Relaxed surfaces of ZrTa2S6 (P-31m)

Miller indices refer to the conventional cell with roughly a = 6.0 Å, c = 5.9 Å. A slab's termination, or an adsorbate's site, needn't be the most stable one. Unless it was free, the lattice is the bulk crystal's, which may come from another functional.

A (0001) slab (18 S, 6 Ta and 3 Zr atoms), relaxed in r2SCAN+rVV10:
27
Lattice="5.9916 0 0 -2.9958 5.1889 0 0 0 29.8431" pbc="T T F"
S 3.922 0 7.494
S 1.035 1.793 7.494
S -1.961 3.396 7.494
Zr 0 0 8.988
Ta 2.996 1.73 9.001
Ta 0 3.459 9.001
S 2.064 0 10.497
S -1.032 1.787 10.497
S 1.964 3.402 10.497
S 3.925 0 13.42
S 1.033 1.79 13.42
S -1.963 3.399 13.42
Zr 0 0 14.922
Ta 2.996 1.73 14.922
Ta 0 3.459 14.922
S 2.066 0 16.423
S -1.033 1.79 16.423
S 1.963 3.399 16.423
S 3.928 0 19.346
S 1.032 1.787 19.346
S -1.964 3.402 19.346
Ta 2.996 1.73 20.842
Ta 0 3.459 20.842
Zr 0 0 20.855
S 2.07 0 22.349
S -1.035 1.793 22.349
S 1.961 3.396 22.349
